Relaxed structures: P63/mmc Mg(0001) on Fd-3m PrPt2(111)

3 cells of Mg(0001) on 1 of PrPt2(111), with [01-10] along [10-1]; the film is strained by +0.9% and +0.9% in the plane and −0.3% along its normal. The learned potential PET-MAD placed the film on the substrate, for up to three pairs of terminations. DFT then relaxed up to 6 Å on each side of the interface, with the rest of the substrate held and the rest of the film rigid, and the same atoms of each slab alone.

The interface (Mg15Pr6Pt12), relaxed in r2SCAN+rVV10:
33
Lattice="5.4933 0 0 -2.7467 4.7574 0 0 0 38.4" pbc="T T F"
Pr -0.001 0.01 6.573
Pt 2.753 0.015 8.09
Pt 1.394 2.377 8.093
Pt 4.121 2.371 8.085
Pr 0.001 0.004 9.855
Pt 0 3.171 10.363
Pr 2.744 1.589 10.927
Pt 0 1.586 12.619
Pt -1.373 3.964 12.619
Pt 1.373 3.964 12.619
Pr 2.744 1.586 14.316
Pt 5.492 0 14.851
Pr -0.006 3.173 15.389
Pt 1.366 0.802 17.071
Pt 4.113 0.782 17.066
Pt 2.751 3.169 17.069
Pr -0.007 3.173 18.699
Pt 2.75 1.581 19.362
Mg 1.833 0.09 21.417
Mg 4.509 1.516 21.405
Mg 1.93 3.123 21.411
Mg 0.018 0.007 24.012
Mg 0.024 3.173 23.976
Mg 2.77 1.592 24.084
Mg -0.896 1.585 26.591
Mg 1.851 3.171 26.591
Mg -0.896 4.756 26.591
Mg 2.766 1.581 29.176
Mg 0.02 3.167 29.176
Mg -2.727 4.753 29.176
Mg -0.896 1.585 31.781
Mg 1.851 3.17 31.781
Mg -0.896 4.756 31.781

The strained slab of P63/mmc Mg(0001) alone (Mg15), relaxed in r2SCAN+rVV10:
15
Lattice="5.4933 0 0 -2.7467 4.7574 0 0 0 24" pbc="T T F"
Mg -0.903 1.579 6.814
Mg 1.843 3.164 6.813
Mg -0.904 4.75 6.816
Mg 2.757 1.578 9.416
Mg 0.012 3.163 9.418
Mg -2.736 4.749 9.416
Mg -0.901 1.578 11.997
Mg 1.845 3.164 11.997
Mg -0.901 4.75 11.997
Mg 2.761 1.575 14.582
Mg 0.014 3.161 14.582
Mg -2.732 4.747 14.582
Mg -0.901 1.578 17.187
Mg 1.846 3.164 17.187
Mg -0.901 4.75 17.187

The interface (Mg15Pr6Pt12), relaxed in r2SCAN+rVV10:
33
Lattice="5.4933 0 0 -2.7467 4.7574 0 0 0 38.4" pbc="T T F"
Pt 2.746 0.033 7.28
Pt 1.397 2.371 7.276
Pt 4.099 2.37 7.276
Pr 5.491 0.003 8.348
Pt -0.001 3.169 9.469
Pr 2.743 1.587 9.953
Pt 0 1.586 11.673
Pt -1.373 3.964 11.673
Pt 1.373 3.964 11.673
Pr 2.747 1.586 13.355
Pt 5.488 0.003 13.9
Pr -0.005 3.175 14.389
Pt 1.39 0.79 16.142
Pt 2.751 3.163 16.146
Pt 4.119 0.801 16.158
Pr 0.015 3.168 17.678
Pt 2.749 1.587 18.552
Pr -2.741 4.756 18.773
Mg 2.739 0.01 20.804
Mg 1.393 2.383 20.815
Mg 4.123 2.362 20.805
Mg 0.007 0.001 22.67
Mg 2.748 1.593 23.438
Mg 0.005 3.175 23.427
Mg 1.833 0.004 25.879
Mg -0.913 1.589 25.879
Mg 1.833 3.175 25.879
Mg 0.002 0 28.465
Mg 2.749 1.586 28.465
Mg 0.002 3.172 28.465
Mg 1.834 0.003 31.07
Mg -0.913 1.589 31.07
Mg 1.834 3.175 31.07

The interface (Mg15Pr6Pt12), relaxed in r2SCAN+rVV10:
33
Lattice="5.4933 0 0 -2.7467 4.7574 0 0 0 38.4" pbc="T T F"
Pt 0.013 3.194 6.528
Pr 2.744 1.591 6.815
Pt -0.008 1.586 8.743
Pt -1.368 3.97 8.748
Pt 1.38 3.956 8.752
Pr 2.746 1.585 10.357
Pt 2.746 4.755 10.98
Pr -0.004 3.171 11.534
Pt 1.373 0.793 13.219
Pt 4.12 0.793 13.219
Pt 2.747 3.172 13.219
Pr 0.001 3.17 14.947
Pt 2.742 1.588 15.468
Pr 5.486 0.003 15.849
Pt 1.382 2.368 17.732
Pt 4.12 2.372 17.73
Pt 0.003 4.754 17.727
Pr 2.748 4.749 18.995
Mg 2.761 1.573 20.222
Mg 0.016 3.157 20.16
Mg 2.624 4.736 22.05
Mg 0.949 1.656 24.358
Mg -1.795 3.16 24.401
Mg 3.619 0.029 24.464
Mg 0.002 0.025 27.011
Mg 2.749 1.611 27.011
Mg 0.002 3.197 27.011
Mg 3.664 0.022 29.597
Mg 0.918 1.607 29.597
Mg -1.829 3.193 29.597
Mg 0.002 0.025 32.202
Mg 2.749 1.611 32.202
Mg 0.002 3.196 32.202
